Relaxed point defects in Li8TaNb7O24 (R3)

Each is one defect in a periodic cell, named by the atoms that it adds and removes. Nearby atoms may have rearranged, and its site needn't be the most stable one. Unless it was free, the lattice is the bulk crystal's, which may come from another functional.

Tc in place of one Nb atom (Li16Nb13O48Ta2Tc, charge +2), loosely relaxed in r2SCAN:
80
Lattice="-5.1372 -8.8978 0 -10.2743 0 0 0 -5.9319 -9.2493" pbc="T T T"
Li -10.273 -5.934 -9.248
O -9.274 -13.207 -8.564
O -11.936 -12.065 -8.56
O -9.611 -10.325 -8.562
O -4.416 -10.299 -8.63
O -6.712 -8.818 -8.629
O -4.285 -7.575 -8.626
O -14.415 -13.228 -8.523
O -6.784 -12.066 -8.535
O -11.855 -8.752 -8.543
O -9.387 -7.598 -8.517
O -7.043 -5.888 -8.542
O -1.882 -5.873 -8.52
Ta -10.271 -11.862 -7.66
Nb -5.091 -11.779 -7.731
Nb -7.655 -7.487 -7.73
Nb -2.659 -7.42 -7.733
Li -7.767 -13.353 -7.03
Li -12.814 -13.285 -7.03
Li -10.234 -8.952 -7.032
Li -5.138 -8.895 -6.948
O -8.71 -11.724 -6.268
O -11.184 -10.583 -6.275
O -6.03 -10.597 -6.282
O -3.216 -8.815 -6.27
O -6.172 -7.276 -6.268
O -5.793 -4.392 -6.269
O -13.883 -11.742 -6.233
O -8.365 -8.803 -6.236
O -11.139 -7.195 -6.179
O -3.442 -6.151 -6.242
O -8.756 -6.054 -6.202
O -0.658 -4.549 -6.185
Nb -12.852 -10.377 -5.367
Nb -7.699 -10.371 -5.371
Nb -5.132 -5.94 -5.367
Tc -10.273 -5.928 -5.342
Li -10.27 -11.865 -4.685
Li -15.368 -11.811 -4.622
Li -7.662 -7.482 -4.63
Li -2.634 -7.415 -4.632
O -9.277 -10.237 -3.959
O -11.929 -9.055 -3.987
O -9.631 -7.312 -4.007
O -11.789 -5.797 -4.014
O -6.75 -5.81 -3.992
O -9.398 -4.703 -4.006
O -4.225 -4.65 -3.954
O -7.045 -2.92 -3.959
O -1.868 -2.942 -3.991
O -14.394 -10.222 -3.936
O -6.788 -9.126 -3.931
O -4.499 -7.357 -3.934
Nb -10.278 -8.884 -3.074
Nb -7.703 -4.461 -3.068
Nb -2.554 -4.447 -3.071
Ta -5.133 -8.896 -3.011
Li -12.884 -10.379 -2.385
Li -7.683 -10.344 -2.385
Li -5.113 -5.97 -2.38
Li -10.268 -5.931 -2.304
O -6.112 -4.349 -1.691
O -8.619 -3.162 -1.657
O -3.459 -3.117 -1.7
O -5.847 -1.433 -1.69
O -13.85 -8.768 -1.628
O -8.707 -8.758 -1.646
O -11.177 -7.606 -1.641
O -6.036 -7.613 -1.636
O -8.372 -5.871 -1.625
O -3.23 -5.876 -1.643
O -11.277 -4.318 -1.633
O -0.665 -1.42 -1.628
Nb -5.137 -2.965 -0.849
Nb -12.843 -7.408 -0.737
Nb -7.71 -7.416 -0.735
Nb -10.271 -2.969 -0.735
Li -10.291 -8.841 -0.056
Li -12.782 -4.467 -0.055
Li -7.742 -4.499 -0.051

Tc in place of one Nb atom (Li16Nb13O48Ta2Tc, atomic moments summing to 1.9 μB), loosely relaxed in r2SCAN:
80
Lattice="-5.1372 -8.8978 0 -10.2743 0 0 0 -5.9319 -9.2493" pbc="T T T"
O -14.429 -13.226 -8.578
O -9.279 -13.219 -8.584
O -11.925 -12.086 -8.559
O -6.808 -12.052 -8.585
O -9.631 -10.33 -8.601
O -11.869 -8.768 -8.589
O -6.717 -8.792 -8.552
O -9.391 -7.605 -8.556
O -4.252 -7.593 -8.561
O -7.028 -5.91 -8.59
O -1.875 -5.877 -8.582
O -4.459 -10.319 -8.547
Nb -5.143 -11.876 -7.69
Nb -7.706 -7.419 -7.681
Nb -2.564 -7.404 -7.696
Ta -10.217 -11.858 -7.626
Li -12.814 -13.337 -6.994
Li -7.706 -13.303 -6.973
Li -10.283 -8.924 -7.001
Li -5.144 -8.887 -6.989
O -8.712 -11.685 -6.319
O -11.207 -10.573 -6.299
O -6.123 -10.572 -6.25
O -3.258 -8.83 -6.253
O -11.266 -7.298 -6.257
O -6.135 -7.294 -6.256
O -8.604 -6.125 -6.264
O -3.458 -6.101 -6.262
O -5.792 -4.392 -6.269
O -0.687 -4.392 -6.255
O -13.876 -11.733 -6.241
O -8.382 -8.915 -6.25
Nb -12.866 -10.368 -5.371
Nb -5.125 -5.952 -5.368
Nb -10.278 -5.932 -5.376
Tc -7.684 -10.336 -5.318
Li -10.244 -11.863 -4.694
Li -5.138 -11.851 -4.658
Li -7.683 -7.435 -4.669
Li -2.573 -7.42 -4.673
O -9.238 -10.239 -3.999
O -11.931 -9.089 -3.954
O -6.757 -9.084 -3.988
O -9.584 -7.367 -3.958
O -6.725 -5.808 -3.956
O -7.01 -2.912 -3.96
O -1.951 -2.901 -4.018
O -14.409 -10.24 -3.935
O -4.457 -7.351 -3.943
O -11.855 -5.804 -3.948
O -9.384 -4.628 -3.942
O -4.261 -4.629 -3.936
Nb -10.258 -8.902 -3.07
Nb -7.696 -4.44 -3.072
Nb -2.579 -4.438 -3.074
Ta -5.125 -8.887 -3.029
Li -12.847 -10.357 -2.364
Li -7.686 -10.366 -2.36
Li -10.272 -5.91 -2.378
Li -5.135 -5.938 -2.371
O -11.165 -7.594 -1.666
O -6.053 -7.608 -1.671
O -11.275 -4.302 -1.667
O -0.665 -1.413 -1.654
O -8.695 -8.79 -1.64
O -13.841 -8.745 -1.636
O -8.393 -5.872 -1.638
O -3.251 -5.86 -1.63
O -6.13 -4.33 -1.628
O -8.596 -3.135 -1.64
O -3.471 -3.132 -1.65
O -5.814 -1.433 -1.643
Nb -10.265 -2.975 -0.751
Nb -12.809 -7.374 -0.738
Nb -7.73 -7.407 -0.749
Nb -5.137 -2.969 -0.746
Li -5.123 -8.904 -0.055
Li -10.265 -8.898 -0.033
Li -12.82 -4.475 -0.014
Li -7.719 -4.459 -0.029

Tc in place of one Nb atom (Li16Nb13O48Ta2Tc, charge -2, atomic moments summing to 1.9 μB), loosely relaxed in r2SCAN:
80
Lattice="-5.1372 -8.8978 0 -10.2743 0 0 0 -5.9319 -9.2493" pbc="T T T"
O -14.401 -13.235 -8.594
O -9.309 -13.203 -8.585
O -11.93 -12.042 -8.577
O -6.824 -12.027 -8.593
O -9.592 -10.342 -8.583
O -4.48 -10.336 -8.576
O -11.844 -8.812 -8.598
O -6.735 -8.749 -8.556
O -9.386 -7.609 -8.595
O -4.239 -7.581 -8.573
O -7.002 -5.863 -8.59
O -1.936 -5.882 -8.637
Ta -10.272 -11.857 -7.66
Nb -5.152 -11.948 -7.614
Nb -2.493 -7.451 -7.608
Nb -7.746 -7.345 -7.65
Li -12.868 -13.34 -6.967
Li -10.265 -8.862 -6.982
Li -5.127 -8.907 -7.031
Li -2.54 -4.481 -6.974
O -11.284 -7.203 -6.363
O -13.819 -11.707 -6.277
O -8.699 -11.748 -6.279
O -11.155 -10.565 -6.28
O -6.04 -10.544 -6.267
O -8.401 -8.865 -6.264
O -3.255 -8.839 -6.261
O -6.126 -7.303 -6.257
O -8.599 -6.146 -6.293
O -3.487 -6.096 -6.263
O -5.814 -4.385 -6.272
O -0.65 -4.374 -6.303
Nb -7.7 -10.371 -5.375
Nb -5.145 -5.946 -5.369
Nb -12.821 -10.376 -5.322
Tc -10.256 -5.93 -5.244
Li -15.389 -11.91 -4.7
Li -12.813 -7.415 -4.683
Li -7.733 -7.405 -4.689
Li -5.152 -2.98 -4.646
O -11.969 -9.07 -3.952
O -9.674 -7.429 -4.045
O -4.454 -7.375 -3.953
O -11.865 -5.763 -3.994
O -9.331 -4.652 -3.984
O -7.034 -2.904 -3.965
O -1.867 -2.911 -3.955
O -9.264 -10.303 -3.946
O -14.443 -10.249 -3.95
O -6.8 -9.077 -3.947
O -6.698 -5.826 -3.943
O -4.255 -4.628 -3.943
Nb -2.574 -4.429 -3.06
Nb -10.253 -8.939 -3.031
Ta -5.136 -8.893 -3.037
Nb -7.692 -4.479 -3.016
Li -12.817 -10.392 -2.37
Li -7.716 -10.374 -2.353
Li -10.261 -5.941 -2.392
Li -5.148 -5.902 -2.355
O -13.839 -8.771 -1.655
O -8.705 -8.721 -1.693
O -11.179 -7.575 -1.658
O -6.022 -7.609 -1.659
O -8.402 -5.871 -1.653
O -11.248 -4.35 -1.657
O -8.614 -3.139 -1.651
O -0.674 -1.43 -1.654
O -3.25 -5.877 -1.647
O -6.129 -4.295 -1.638
O -3.451 -3.151 -1.633
O -5.823 -1.432 -1.638
Nb -12.831 -7.405 -0.752
Nb -7.683 -7.405 -0.699
Nb -10.286 -2.986 -0.748
Nb -5.111 -2.957 -0.648
Li -10.244 -8.92 -0.044
Li -5.153 -8.905 -0.015
Li -2.612 -4.463 -0.03
Li -7.681 -4.422 -0.04

Tc in place of one Nb atom (Li16Nb13O48Ta2Tc, charge -4), loosely relaxed in r2SCAN:
80
Lattice="-5.1372 -8.8978 0 -10.2743 0 0 0 -5.9319 -9.2493" pbc="T T T"
Li -10.279 -5.944 -9.218
O -14.384 -13.238 -8.601
O -9.316 -13.22 -8.591
O -11.923 -12.028 -8.585
O -6.828 -12.025 -8.607
O -9.578 -10.366 -8.587
O -4.437 -10.343 -8.596
O -11.83 -8.826 -8.593
O -6.708 -8.794 -8.564
O -9.366 -7.634 -8.61
O -4.235 -7.577 -8.583
O -6.973 -5.864 -8.615
O -1.93 -5.884 -8.625
Ta -10.274 -11.868 -7.664
Nb -5.172 -11.932 -7.571
Nb -2.497 -7.466 -7.569
Nb -7.73 -7.33 -7.61
Li -12.911 -13.359 -6.959
Li -5.139 -8.919 -7.048
Li -10.249 -8.845 -6.988
Li -2.513 -4.521 -6.955
O -11.291 -7.213 -6.36
O -0.592 -4.408 -6.35
O -8.692 -11.781 -6.289
O -13.807 -11.706 -6.278
O -11.143 -10.567 -6.284
O -6.03 -10.551 -6.269
O -8.381 -8.897 -6.283
O -3.272 -8.859 -6.262
O -6.089 -7.325 -6.273
O -8.594 -6.191 -6.339
O -5.835 -4.394 -6.285
O -3.479 -6.09 -6.247
Nb -12.803 -10.378 -5.305
Nb -7.714 -10.41 -5.348
Nb -5.159 -5.94 -5.35
Tc -10.279 -5.958 -5.209
Li -12.785 -7.383 -4.687
Li -7.782 -7.387 -4.7
Li -10.246 -3.067 -4.686
Li -5.154 -2.99 -4.615
O -14.457 -10.271 -3.954
O -9.261 -10.305 -3.973
O -11.978 -9.066 -3.962
O -6.798 -9.064 -3.957
O -9.712 -7.443 -4.035
O -4.426 -7.394 -3.955
O -6.682 -5.862 -3.951
O -11.869 -5.696 -4.014
O -9.255 -4.72 -4.05
O -7.032 -2.9 -3.973
O -1.852 -2.907 -3.962
O -4.29 -4.628 -3.945
Nb -10.251 -8.934 -2.999
Ta -5.136 -8.9 -3.045
Nb -7.703 -4.475 -2.986
Nb -2.588 -4.448 -3.036
Li -10.268 -5.96 -2.433
Li -5.157 -5.899 -2.38
Li -7.715 -10.397 -2.342
Li -7.673 -1.513 -2.35
O -13.832 -8.789 -1.667
O -8.69 -8.728 -1.699
O -6.013 -7.617 -1.663
O -8.406 -5.892 -1.658
O -11.241 -4.353 -1.656
O -6.096 -4.318 -1.657
O -8.627 -3.153 -1.674
O -0.673 -1.421 -1.656
O -11.183 -7.557 -1.65
O -3.261 -5.889 -1.647
O -3.433 -3.115 -1.618
O -5.839 -1.446 -1.641
Nb -12.852 -7.423 -0.733
Nb -7.665 -7.414 -0.678
Nb -10.3 -2.976 -0.721
Nb -5.123 -2.974 -0.627
Li -2.613 -4.447 -0.052
Li -7.668 -4.415 -0.035
Li -5.11 -0.043 -0.048

Tc in place of one Nb atom (Li16Nb13O48Ta2Tc, charge -3, atomic moments summing to 2.8 μB), loosely relaxed in r2SCAN:
80
Lattice="-5.1372 -8.8978 0 -10.2743 0 0 0 -5.9319 -9.2493" pbc="T T T"
O -14.431 -13.21 -8.559
O -9.288 -13.231 -8.587
O -11.923 -12.033 -8.569
O -6.817 -12.033 -8.62
O -9.634 -10.344 -8.624
O -4.461 -10.321 -8.617
O -11.879 -8.79 -8.597
O -6.706 -8.781 -8.594
O -9.405 -7.577 -8.59
O -4.247 -7.561 -8.597
O -7.052 -5.889 -8.594
O -1.904 -5.9 -8.624
Ta -10.21 -11.88 -7.596
Nb -5.167 -11.827 -7.599
Nb -7.721 -7.499 -7.607
Nb -2.557 -7.447 -7.649
Li -12.839 -13.344 -7.014
Li -7.698 -13.302 -6.968
Li -10.24 -8.917 -6.957
Li -5.163 -8.903 -6.965
O -8.723 -11.676 -6.361
O -13.832 -11.702 -6.291
O -11.18 -10.55 -6.289
O -6.04 -10.588 -6.291
O -8.356 -8.822 -6.296
O -3.27 -8.836 -6.277
O -11.257 -7.269 -6.304
O -6.103 -7.251 -6.295
O -8.591 -6.088 -6.265
O -3.445 -6.094 -6.257
O -5.812 -4.382 -6.282
O -0.703 -4.416 -6.287
Nb -12.82 -10.374 -5.32
Nb -10.243 -5.926 -5.335
Nb -5.099 -5.931 -5.325
Tc -7.691 -10.379 -5.246
Li -10.239 -11.869 -4.667
Li -5.171 -11.828 -4.69
Li -7.698 -7.49 -4.683
Li -2.576 -7.429 -4.662
O -1.976 -2.982 -4.057
O -9.294 -10.225 -3.997
O -11.966 -9.056 -3.963
O -6.761 -9.097 -3.96
O -9.605 -7.365 -3.98
O -4.47 -7.376 -3.967
O -6.74 -5.834 -3.963
O -9.392 -4.591 -3.971
O -7.035 -2.93 -3.994
O -14.417 -10.254 -3.937
O -11.846 -5.849 -3.947
O -4.277 -4.628 -3.945
Nb -10.269 -8.916 -3.013
Ta -5.126 -8.913 -2.999
Nb -7.696 -4.484 -3.027
Nb -2.545 -4.489 -3.022
Li -12.846 -10.353 -2.357
Li -7.692 -10.365 -2.382
Li -10.281 -5.943 -2.363
Li -5.109 -5.925 -2.351
O -13.852 -8.744 -1.654
O -8.694 -8.748 -1.684
O -6.038 -7.595 -1.673
O -8.408 -5.875 -1.662
O -11.255 -4.269 -1.708
O -6.125 -4.291 -1.681
O -3.451 -3.115 -1.656
O -5.832 -1.43 -1.668
O -0.685 -1.417 -1.671
O -11.175 -7.592 -1.635
O -3.258 -5.876 -1.624
O -8.584 -3.136 -1.635
Nb -7.69 -7.409 -0.697
Nb -10.236 -2.964 -0.701
Nb -5.096 -2.961 -0.711
Nb -12.822 -7.411 -0.647
Li -15.391 -8.878 -0.015
Li -10.311 -8.891 -0.038
Li -12.834 -4.494 -0.034
Li -7.711 -4.454 -0.038

Tc in place of one Nb atom (Li16Nb13O48Ta2Tc, charge -1, atomic moments summing to 2.8 μB), loosely relaxed in r2SCAN:
80
Lattice="-5.1372 -8.8978 0 -10.2743 0 0 0 -5.9319 -9.2493" pbc="T T T"
O -14.429 -13.194 -8.558
O -9.279 -13.219 -8.583
O -6.808 -12.056 -8.6
O -9.62 -10.325 -8.6
O -4.433 -10.304 -8.581
O -11.873 -8.774 -8.594
O -6.708 -8.779 -8.598
O -9.408 -7.594 -8.58
O -4.244 -7.582 -8.576
O -7.047 -5.901 -8.562
O -1.875 -5.882 -8.587
O -11.913 -12.063 -8.55
Nb -5.175 -11.797 -7.652
Nb -7.735 -7.484 -7.651
Nb -2.565 -7.408 -7.699
Ta -10.208 -11.853 -7.618
Li -12.831 -13.348 -7.016
Li -7.701 -13.299 -6.971
Li -10.248 -8.919 -6.974
Li -5.16 -8.907 -6.987
O -8.721 -11.7 -6.311
O -11.194 -10.559 -6.291
O -6.04 -10.588 -6.3
O -8.354 -8.83 -6.29
O -3.26 -8.834 -6.261
O -11.264 -7.307 -6.259
O -6.107 -7.283 -6.273
O -8.603 -6.107 -6.261
O -3.451 -6.1 -6.261
O -5.796 -4.387 -6.266
O -0.692 -4.415 -6.269
O -13.836 -11.745 -6.244
Nb -12.858 -10.369 -5.373
Nb -10.276 -5.932 -5.384
Nb -5.125 -5.947 -5.371
Tc -7.696 -10.372 -5.27
Li -10.235 -11.861 -4.683
Li -5.148 -11.831 -4.702
Li -7.696 -7.464 -4.695
Li -2.576 -7.422 -4.668
O -9.291 -10.219 -3.991
O -6.761 -9.097 -3.975
O -6.733 -5.814 -3.965
O -7.005 -2.914 -3.958
O -1.918 -2.949 -4.007
O -14.406 -10.243 -3.937
O -11.955 -9.076 -3.946
O -4.461 -7.355 -3.944
O -9.583 -7.349 -3.937
O -11.848 -5.828 -3.944
O -9.386 -4.615 -3.948
O -4.257 -4.634 -3.93
Nb -10.275 -8.884 -3.063
Nb -2.567 -4.46 -3.063
Nb -7.702 -4.444 -3.08
Ta -5.126 -8.894 -3.029
Li -7.699 -10.371 -2.379
Li -12.85 -10.348 -2.361
Li -10.286 -5.934 -2.368
Li -5.118 -5.942 -2.363
O -6.057 -7.609 -1.675
O -11.269 -4.314 -1.656
O -3.461 -3.123 -1.659
O -5.819 -1.433 -1.651
O -0.676 -1.425 -1.665
O -13.863 -8.752 -1.63
O -8.698 -8.79 -1.636
O -11.182 -7.606 -1.634
O -8.396 -5.872 -1.643
O -3.24 -5.87 -1.62
O -6.124 -4.333 -1.642
O -8.598 -3.137 -1.645
Nb -5.131 -2.967 -0.762
Nb -12.835 -7.401 -0.677
Nb -7.731 -7.408 -0.749
Nb -10.264 -2.97 -0.748
Li -10.303 -8.89 -0.028
Li -5.112 -8.867 -0.033
Li -12.818 -4.485 -0.029
Li -7.713 -4.455 -0.034

Tc in place of one Nb atom (Li16Nb13O48Ta2Tc, charge +1, atomic moments summing to 0.9 μB), loosely relaxed in r2SCAN:
80
Lattice="-5.1372 -8.8978 0 -10.2743 0 0 0 -5.9319 -9.2493" pbc="T T T"
O -14.408 -13.217 -8.582
O -9.277 -13.215 -8.574
O -11.931 -12.105 -8.569
O -6.805 -12.052 -8.577
O -9.623 -10.329 -8.573
O -4.477 -10.3 -8.581
O -11.843 -8.764 -8.587
O -9.308 -7.55 -8.561
O -4.265 -7.624 -8.556
O -7.101 -5.972 -8.58
O -1.883 -5.88 -8.577
O -6.822 -8.667 -8.51
Ta -10.261 -11.873 -7.656
Nb -5.139 -11.863 -7.697
Tc -7.717 -7.433 -7.665
Nb -2.568 -7.408 -7.69
Li -12.843 -13.343 -6.992
Li -7.702 -13.343 -7.009
Li -10.282 -8.926 -7.005
Li -5.103 -8.881 -6.949
O -13.842 -11.745 -6.261
O -8.712 -11.728 -6.28
O -11.183 -10.584 -6.287
O -6.044 -10.548 -6.296
O -8.377 -8.834 -6.322
O -3.236 -8.839 -6.255
O -11.248 -7.301 -6.287
O -6.163 -7.248 -6.332
O -8.588 -6.203 -6.335
O -3.463 -6.121 -6.268
O -5.807 -4.388 -6.273
O -0.655 -4.411 -6.27
Nb -12.853 -10.384 -5.369
Nb -7.699 -10.359 -5.385
Nb -10.269 -5.953 -5.385
Nb -5.14 -5.947 -5.384
Li -15.382 -11.866 -4.687
Li -10.27 -11.861 -4.679
Li -2.598 -7.445 -4.681
Li -7.679 -7.435 -4.649
O -9.278 -10.259 -3.963
O -14.419 -10.248 -3.953
O -6.801 -9.106 -3.956
O -9.579 -7.373 -3.957
O -4.494 -7.375 -3.979
O -11.842 -5.841 -3.983
O -6.711 -5.802 -3.955
O -9.36 -4.648 -3.967
O -4.237 -4.628 -3.962
O -1.873 -2.936 -4.002
O -11.941 -9.086 -3.945
O -7.014 -2.908 -3.941
Nb -10.275 -8.904 -3.064
Nb -2.551 -4.464 -3.118
Nb -7.696 -4.441 -3.062
Ta -5.128 -8.905 -3.038
Li -7.676 -10.352 -2.4
Li -10.252 -5.949 -2.363
Li -5.15 -5.937 -2.37
Li -12.844 -10.374 -2.339
O -13.855 -8.752 -1.663
O -6.046 -7.616 -1.664
O -3.247 -5.861 -1.652
O -11.26 -4.328 -1.664
O -3.44 -3.121 -1.691
O -8.701 -8.795 -1.629
O -11.17 -7.613 -1.628
O -8.385 -5.877 -1.635
O -6.133 -4.312 -1.595
O -8.591 -3.15 -1.607
O -5.825 -1.43 -1.6
O -0.658 -1.426 -1.646
Nb -12.847 -7.387 -0.764
Nb -7.722 -7.422 -0.756
Nb -10.285 -2.997 -0.753
Nb -5.057 -2.966 -0.788
Li -5.122 -8.88 -0.064
Li -7.753 -4.495 -0.09
Li -10.268 -8.907 -0.045
Li -12.811 -4.478 -0.015
